Relaxed structures: Fm-3m HfN(100) on P63/mmc Nd(0001)

8 cells of HfN(100) on 7 of Nd(0001), with [01-1] along [1-100]; the film is strained by +1.2% and +0.1% in the plane and +0.0% along its normal. The learned potential PET-MAD placed the film on the substrate, for up to three pairs of terminations. DFT then relaxed up to 6 Å on each side of the interface, with the rest of the substrate held and the rest of the film rigid, and the same atoms of each slab alone.

The strained slab of Fm-3m HfN(100) alone (48 Hf and 48 N atoms), relaxed in r2SCAN+rVV10:
96
Lattice="0 6.3925 0 -12.9175 -3.1962 0 0 0 25.6" pbc="T T F"
N -12.363 0.051 7.102
N -9.133 0.051 7.102
N -5.904 0.051 7.102
N -2.675 0.051 7.102
N -12.363 3.248 7.102
N -9.133 3.248 7.102
N -5.904 3.248 7.102
N -2.675 3.248 7.102
Hf -10.748 -1.547 7.284
Hf -7.519 -1.547 7.284
Hf -10.748 1.65 7.284
Hf -7.519 1.649 7.284
Hf -4.289 1.649 7.284
Hf -1.06 1.65 7.284
Hf -4.289 4.846 7.284
Hf -1.06 4.846 7.284
N -10.748 -1.547 9.385
N -7.519 -1.546 9.385
N -10.748 1.65 9.385
N -7.519 1.65 9.385
N -4.289 1.65 9.385
N -1.06 1.65 9.385
N -4.289 4.846 9.385
N -1.06 4.846 9.385
Hf -12.363 0.052 9.455
Hf -9.134 0.052 9.455
Hf -5.904 0.052 9.455
Hf -2.675 0.052 9.455
Hf -12.363 3.248 9.455
Hf -9.133 3.248 9.455
Hf -5.904 3.248 9.455
Hf -2.675 3.248 9.455
Hf -10.748 -1.546 11.629
Hf -7.519 -1.546 11.629
Hf -10.748 1.65 11.629
Hf -7.519 1.65 11.629
Hf -4.289 1.65 11.629
Hf -1.06 1.65 11.629
Hf -4.289 4.846 11.629
Hf -1.06 4.846 11.629
N -12.363 0.052 11.72
N -9.133 0.052 11.72
N -5.904 0.052 11.72
N -2.675 0.052 11.72
N -12.363 3.248 11.72
N -9.133 3.248 11.72
N -5.904 3.248 11.72
N -2.675 3.248 11.72
N -10.748 -1.546 13.921
N -7.519 -1.546 13.921
Hf -12.363 0.052 13.921
Hf -9.133 0.052 13.921
Hf -5.904 0.052 13.921
Hf -2.675 0.052 13.921
N -10.748 1.65 13.921
N -7.519 1.65 13.921
N -4.289 1.65 13.921
N -1.06 1.65 13.921
Hf -12.363 3.248 13.921
Hf -9.133 3.248 13.921
Hf -5.904 3.248 13.921
Hf -2.675 3.248 13.921
N -4.289 4.846 13.921
N -1.06 4.847 13.921
Hf -10.746 -1.547 16.168
Hf -7.517 -1.547 16.168
N -12.359 0.052 16.191
N -9.129 0.052 16.191
N -5.9 0.052 16.191
N -2.671 0.052 16.191
Hf -10.746 1.649 16.168
Hf -7.517 1.649 16.168
Hf -4.287 1.649 16.168
Hf -1.058 1.649 16.168
N -12.359 3.248 16.191
N -9.129 3.248 16.191
N -5.9 3.248 16.191
N -2.671 3.248 16.191
Hf -4.287 4.846 16.168
Hf -1.058 4.846 16.168
Hf -12.358 0.052 18.323
Hf -9.129 0.052 18.323
Hf -5.899 0.052 18.323
Hf -2.67 0.052 18.323
Hf -12.358 3.248 18.323
Hf -9.129 3.248 18.323
Hf -5.899 3.248 18.323
Hf -2.67 3.248 18.323
N -10.741 -1.546 18.517
N -7.512 -1.546 18.517
N -10.741 1.65 18.517
N -7.512 1.65 18.517
N -4.283 1.65 18.517
N -1.053 1.65 18.517
N -4.283 4.846 18.517
N -1.053 4.846 18.517
